Relaxed point defects in W8Sn8O33 (P1)

Each is one defect in a periodic cell, named by the atoms that it adds and removes. Nearby atoms may have rearranged, and its site needn't be the most stable one. Unless it was free, the lattice is the bulk crystal's, which may come from another functional.

One O vacancy (O65Sn16W16, net moment 2 μB), relaxed in r2SCAN+U:
97
Lattice="11.1197 0.028 0.0198 16.6759 0.1175 -9.8741 -0.3083 12.0831 0.0847" pbc="T T T"
O 22.942 8.509 -9.775
O 19.692 1.204 -9.566
O 21.598 11.087 -9.572
O 25.295 1.273 -9.517
O 16.127 11.043 -9.52
W 17.817 12.129 -9.335
W 23.31 12.187 -9.265
Sn 23.228 6.653 -8.767
W 20.034 3.185 -8.667
Sn 15.709 9.133 -8.732
Sn 21.279 9.247 -8.747
W 25.67 3.129 -8.631
Sn 17.629 6.212 -8.47
O 14.38 4.748 -7.98
O 19.922 4.797 -7.968
O 15.87 7.252 -7.896
O 21.412 7.349 -7.949
O 17.804 12.041 -7.631
O 23.258 12.16 -7.57
O 15.779 2.431 -7.478
O 14.226 9.799 -7.5
O 18.599 2.521 -7.445
O 13.02 2.597 -7.422
O 21.48 2.615 -7.42
O 19.785 9.738 -7.43
O 17.05 9.577 -7.223
O 22.612 9.683 -7.209
O 17.09 4.749 -6.954
O 13.085 7.391 -7.011
O 18.668 7.322 -6.884
Sn 14.852 6.224 -6.391
Sn 20.504 6.378 -6.356
W 12.954 9.225 -6.318
W 17.373 3.081 -6.235
W 18.466 9.187 -6.23
Sn 15.35 0.122 -6.1
W 11.713 2.666 -6.138
Sn 20.406 11.958 -5.94
O 11.646 1.094 -5.379
O 17.077 1.329 -5.412
O 18.681 10.775 -5.251
O 13.11 10.709 -5.219
O 8.999 8.447 -5.062
O 14.563 8.496 -5.105
O 10.264 3.463 -5.011
O 12.864 3.625 -5.009
O 15.753 3.606 -5.019
O 18.589 3.58 -4.993
O 11.72 8.431 -4.87
O 17.349 8.464 -4.776
O 14.319 1.339 -4.564
O 8.751 1.229 -4.493
O 15.926 10.789 -4.473
O 10.351 10.77 -4.411
Sn 6.958 0.153 -3.88
W 14.548 3.006 -3.832
Sn 12.361 5.802 -3.766
Sn 6.565 6.31 -3.83
W 10.28 8.918 -3.831
W 15.691 9.1 -3.8
W 8.983 3.032 -3.726
Sn 12.151 11.734 -3.625
O 8.826 4.721 -3.063
O 14.179 4.792 -3.084
O 15.898 7.256 -3.039
O 10.28 7.317 -2.906
O 4.611 2.497 -2.571
O 7.394 2.485 -2.588
O 8.816 9.58 -2.56
O 14.378 9.555 -2.598
O 10.212 2.437 -2.48
O 12.943 2.471 -2.537
O 11.704 9.616 -2.482
O 6.025 9.537 -2.37
O 5.937 4.802 -2.06
O 7.515 7.249 -2.111
O 13.086 7.187 -2.112
O 11.524 4.767 -2.033
Sn 3.953 5.975 -1.538
Sn 9.357 6.1 -1.423
W 7.489 8.999 -1.402
Sn 4.229 0.036 -1.308
W 11.759 3.113 -1.339
W 6.183 3.168 -1.297
W 12.972 8.8 -1.303
Sn 9.397 12.087 -1.108
O 5.96 1.227 -0.612
O 11.553 1.24 -0.448
O 2.038 10.71 -0.398
O 7.648 10.763 -0.424
O 3.332 8.419 -0.267
O 8.875 8.363 -0.203
O 4.705 3.431 -0.121
O 10.21 3.443 -0.055
O 1.875 3.493 -0.084
O 7.459 3.522 -0.092
O 0.62 8.386 -0.043
